Relaxed structures from a DFT study of these cases:
- the reaction OH* + benzotriazole → C6H4N3* + H2O on amorphous Al2O3 with 7.2 OH per nm²
- the reaction benzotriazole → C6H4N3* + H* (by N-H scission) on amorphous Al2O3 with 7.2 OH per nm²
- benzotriazole adsorbed on amorphous Al2O3 with 7.2 OH per nm²

They can include metastable forms and reference structures, such as a clean host or a free molecule. Learned potentials proposed many of the starting structures, and made any amorphous part.

A slab (Al36C6H17N3O60), relaxed in r2SCAN+rVV10 with the first 52 atoms held:
122
Lattice="10.3634 0 0 -0.0736 10.699 0 0 0 32.5" pbc="T T F"
H 0.559 4.656 6
H 9.607 0.713 6.198
H 5.632 10.403 6.731
O 0.467 5.129 6.828
O 9.748 10.666 6.761
H 9.216 6.821 7.071
O 5.081 10.394 7.52
H 5.85 3.325 7.611
H 1.074 0.032 7.696
O 8.667 6.339 7.703
O 9.895 2.857 7.856
O 7.309 9.059 7.923
O 7.394 1.112 8.008
O 5.21 2.731 8.013
O 2.407 3.369 8.13
Al 9.449 4.684 8.081
Al 1.776 5.05 8.104
O 2.843 6.349 8.106
Al 8.641 10.293 8.097
O 1.708 0.529 8.281
Al 1.059 2.227 8.485
Al 5.694 1.061 8.626
O 7.882 4.029 8.639
O 9.609 8.793 8.656
Al 8.473 2.212 8.85
Al 5.698 9.097 8.78
Al 8.071 7.672 8.858
O 3.776 9.044 9.201
Al 3.864 3.176 9.336
O 0.419 4.942 9.326
O 9.387 0.712 9.424
Al 3.141 7.388 9.432
O 4.031 1.361 9.509
O 6.329 7.542 9.528
Al 2.936 10.63 9.5
O 5.972 10.427 9.972
Al 6.879 4.149 10.114
O 0.801 2.328 10.245
O 5.134 4.168 10.174
Al 10.305 8.272 10.16
O 1.593 7.613 10.329
O 9.011 7.104 10.36
O 7.605 2.534 10.503
O 2.728 4.054 10.619
Al 0.226 0.58 10.739
O 4.096 6.629 10.674
Al 0.954 4.024 10.782
O 1.936 10.629 10.955
O 7.274 5.504 11.122
Al 5.875 6.843 11.183
O 9.971 9.604 11.252
Al 4.009 4.947 11.604
Al 8.871 5.964 11.716
Al 5.932 10.071 11.654
O 10.066 4.614 11.931
Al 8.063 1.71 12.054
Al 2.001 7.302 12.11
O 9.799 1.368 12.177
O 6.376 8.359 12.166
O 7.203 0.29 12.422
O 2.496 5.671 12.576
O 5.231 5.941 12.6
O 4.45 10.496 12.572
O 4.503 3.491 12.681
O 0.297 7.541 12.746
Al 2.555 10.381 12.692
Al 10.059 9.217 12.912
O 2.767 8.548 13.107
O 2.362 1.39 13.303
O 7.547 2.694 13.479
O 8.729 6.055 13.52
O 0.868 10.277 13.544
Al 0.438 1.284 13.678
Al 5.913 3.258 13.73
Al 3.491 2.567 13.806
Al 9.937 4.511 13.79
Al 7.05 8.443 13.829
O 0.544 3.033 14.015
O 8.766 8.913 14.055
Al 5.185 0.129 14.212
Al 2.419 5.371 14.333
Al 5.23 6.105 14.305
O 5.018 1.856 14.489
H 1.376 3.283 14.536
Al 10.09 7.094 14.503
O 0.723 5.614 14.586
O 6.121 4.65 14.744
O 6.501 9.874 14.714
O 9.369 1.076 14.842
O 2.802 3.774 14.827
O 6.574 7.095 14.834
O 3.611 6.587 14.874
Al 2.887 8.309 15.004
O 8.844 4.155 15.135
O 3.723 10.026 15.054
Al 8.269 2.506 15.273
Al 7.733 5.623 15.283
O 1.045 8.149 15.252
Al 8.164 10.424 15.363
O 9.012 6.824 15.926
H 3.747 10.037 16.031
O 7.383 1.182 16.122
H 0.915 8.323 16.194
H 8.751 7.659 16.377
O 8.661 9.384 16.683
O 3.121 8.454 16.779
H 6.778 1.393 16.854
N 7.262 3.565 17.016
N 7.187 4.903 17.049
H 3.398 7.682 17.274
H 8.578 9.71 17.579
N 6.425 2.991 17.846
C 6.222 5.216 17.945
H 6.031 7.383 17.914
C 5.676 6.447 18.331
C 5.742 3.993 18.464
C 4.653 6.402 19.256
C 4.712 3.966 19.412
H 4.194 7.327 19.586
H 4.345 3.031 19.814
C 4.181 5.18 19.791
H 3.376 5.207 20.515

A slab (Al36H14O61), relaxed in r2SCAN+rVV10 with the first 52 atoms held:
111
Lattice="10.3634 0 0 -0.0736 10.699 0 0 0 32.5" pbc="T T F"
H 0.559 4.656 6
H 9.607 0.713 6.199
H 5.632 10.403 6.731
O 0.467 5.129 6.829
O 9.748 10.666 6.761
H 9.216 6.821 7.071
O 5.081 10.394 7.52
H 5.85 3.325 7.611
H 1.074 0.032 7.696
O 8.667 6.339 7.703
O 9.895 2.857 7.856
O 7.309 9.059 7.923
O 7.394 1.112 8.008
O 5.21 2.731 8.013
O 2.407 3.369 8.13
Al 9.449 4.684 8.081
Al 1.776 5.05 8.104
O 2.843 6.349 8.106
Al 8.641 10.293 8.097
O 1.708 0.529 8.281
Al 1.059 2.227 8.485
Al 5.694 1.061 8.626
O 7.882 4.029 8.639
O 9.609 8.793 8.656
Al 8.473 2.212 8.85
Al 5.698 9.097 8.78
Al 8.071 7.672 8.858
O 3.776 9.044 9.201
Al 3.864 3.176 9.336
O 0.419 4.942 9.326
O 9.387 0.712 9.424
Al 3.141 7.388 9.432
O 4.031 1.361 9.509
O 6.329 7.542 9.528
Al 2.936 10.63 9.5
O 5.972 10.427 9.972
Al 6.879 4.149 10.114
O 0.801 2.328 10.245
O 5.134 4.168 10.174
Al 10.305 8.272 10.16
O 1.593 7.613 10.329
O 9.011 7.104 10.36
O 7.605 2.534 10.503
O 2.728 4.054 10.619
Al 0.226 0.58 10.739
O 4.096 6.629 10.674
Al 0.954 4.024 10.781
O 1.936 10.629 10.955
O 7.274 5.504 11.122
Al 5.875 6.843 11.183
O 9.971 9.604 11.252
Al 4.009 4.947 11.604
Al 5.879 10.122 11.641
Al 8.893 5.927 11.705
O 10.07 4.555 11.958
Al 8.005 1.817 12.093
Al 1.992 7.278 12.081
O 9.727 1.316 12.2
O 6.368 8.452 12.193
O 4.38 10.544 12.5
O 6.871 0.555 12.583
O 2.477 5.651 12.564
O 5.236 5.975 12.62
O 0.283 7.436 12.673
Al 2.545 10.4 12.687
O 4.49 3.603 12.81
Al 10.099 9.139 12.902
O 2.749 8.531 13.069
O 7.603 3.12 13.177
O 2.297 1.444 13.296
O 8.629 5.93 13.514
O 0.888 10.241 13.526
Al 0.372 1.228 13.715
Al 3.503 2.549 13.797
Al 6.011 3.341 13.811
Al 9.706 4.35 13.834
Al 7.072 8.513 13.871
Al 5.355 0.233 14.04
O 8.821 8.615 13.957
Al 2.261 5.393 14.294
Al 5.144 6.152 14.323
O 0.224 2.891 14.364
O 5.055 1.912 14.498
Al 9.957 7.052 14.459
O 0.563 5.528 14.555
H 1.612 3.336 14.827
O 2.577 3.712 14.802
O 6.501 7.15 14.802
O 6.617 9.988 14.789
O 9.411 0.845 14.931
O 6.038 4.725 14.934
O 3.498 6.549 14.88
Al 2.857 8.344 14.938
O 3.88 10.005 14.909
Al 7.655 5.632 15.1
O 0.993 8.058 15.181
O 8.651 4.158 15.356
Al 8.025 10.663 15.68
Al 9.24 2.51 15.778
O 8.86 6.76 15.946
H 3.898 10.08 15.88
H 0.826 8.404 16.066
O 7.6 1.601 16.29
H 8.566 7.603 16.35
O 3.065 8.588 16.688
O 8.42 9.423 16.833
H 7.052 1.848 17.035
O 10.129 2.428 17.256
H 2.996 7.845 17.286
H 0.122 3.223 17.648
H 8.938 9.669 17.601

A slab (Al36C6H17N3O60), relaxed in r2SCAN+rVV10 with the first 52 atoms held:
122
Lattice="10.3634 0 0 -0.0736 10.699 0 0 0 32.5" pbc="T T F"
H 0.559 4.656 6
H 9.607 0.713 6.199
H 5.632 10.403 6.731
O 0.467 5.129 6.829
O 9.748 10.666 6.761
H 9.216 6.821 7.071
O 5.081 10.394 7.52
H 5.85 3.325 7.611
H 1.074 0.032 7.696
O 8.667 6.339 7.703
O 9.895 2.857 7.856
O 7.309 9.059 7.923
O 7.394 1.112 8.008
O 5.21 2.731 8.013
O 2.407 3.369 8.13
Al 9.449 4.684 8.081
Al 1.776 5.05 8.104
O 2.843 6.349 8.106
Al 8.641 10.293 8.097
O 1.708 0.529 8.281
Al 1.059 2.227 8.485
Al 5.694 1.061 8.626
O 7.882 4.029 8.639
O 9.609 8.793 8.656
Al 8.473 2.212 8.85
Al 5.698 9.097 8.78
Al 8.071 7.672 8.858
O 3.776 9.044 9.201
Al 3.864 3.176 9.336
O 0.419 4.942 9.326
O 9.387 0.712 9.424
Al 3.141 7.388 9.432
O 4.031 1.361 9.509
O 6.329 7.542 9.528
Al 2.936 10.63 9.5
O 5.972 10.427 9.972
Al 6.879 4.149 10.114
O 0.801 2.328 10.245
O 5.134 4.168 10.174
Al 10.305 8.272 10.16
O 1.593 7.613 10.329
O 9.011 7.104 10.36
O 7.605 2.534 10.503
O 2.728 4.054 10.619
Al 0.226 0.58 10.739
O 4.096 6.629 10.674
Al 0.954 4.024 10.781
O 1.936 10.629 10.955
O 7.274 5.504 11.122
Al 5.875 6.843 11.183
O 9.971 9.604 11.252
Al 4.009 4.947 11.604
Al 5.846 10.093 11.626
Al 8.897 5.954 11.701
O 10.112 4.638 11.967
Al 8.032 1.724 12.073
Al 2.001 7.346 12.083
O 9.743 1.29 12.187
O 6.351 8.438 12.19
O 4.382 10.589 12.476
O 6.882 0.481 12.568
O 2.486 5.71 12.556
O 5.26 5.936 12.608
O 0.312 7.505 12.708
Al 2.553 10.477 12.663
O 4.367 3.6 12.926
Al 10.105 9.21 12.903
O 2.786 8.587 13.053
O 2.284 1.548 13.19
O 7.558 2.866 13.4
O 8.678 6.008 13.505
O 0.931 10.265 13.503
Al 0.471 1.249 13.825
Al 5.895 3.36 13.822
Al 9.877 4.552 13.864
Al 7.085 8.561 13.854
Al 5.38 0.258 14.004
O 8.83 8.674 13.96
Al 3.403 2.499 14.1
O 0 2.932 14.209
Al 2.328 5.551 14.282
Al 5.163 6.192 14.304
Al 9.992 7.191 14.501
O 5.094 1.909 14.558
O 0.648 5.678 14.634
O 9.218 0.834 14.702
O 6.523 7.184 14.77
O 6.592 9.988 14.819
Al 8.664 2.551 14.916
O 6.061 4.76 14.917
O 3.555 6.69 14.856
Al 2.892 8.449 14.934
O 3.923 10.044 14.875
O 2.786 3.997 14.971
Al 7.67 5.726 15.075
O 1.014 8.191 15.223
O 8.659 4.277 15.318
N 1.41 1.055 15.727
H 2.167 3.703 15.651
Al 7.999 10.677 15.675
H 3.966 10.147 15.843
N 2.604 1.638 15.857
O 8.87 6.844 15.947
H 0.802 8.808 15.937
O 7.578 1.689 16.185
H 8.595 7.676 16.383
H 6.794 2.005 16.636
O 3.143 8.696 16.68
N 1.003 0.466 16.829
O 8.536 9.549 16.868
C 2.998 1.44 17.141
H 2.882 8.033 17.317
H 9.367 9.845 17.261
H 4.878 2.489 17.385
C 1.98 0.68 17.755
C 4.136 1.848 17.847
C 2.089 0.278 19.089
C 4.229 1.444 19.162
H 1.24 10.386 19.562
C 3.223 0.663 19.772
H 5.089 1.739 19.752
H 3.349 0.37 20.807
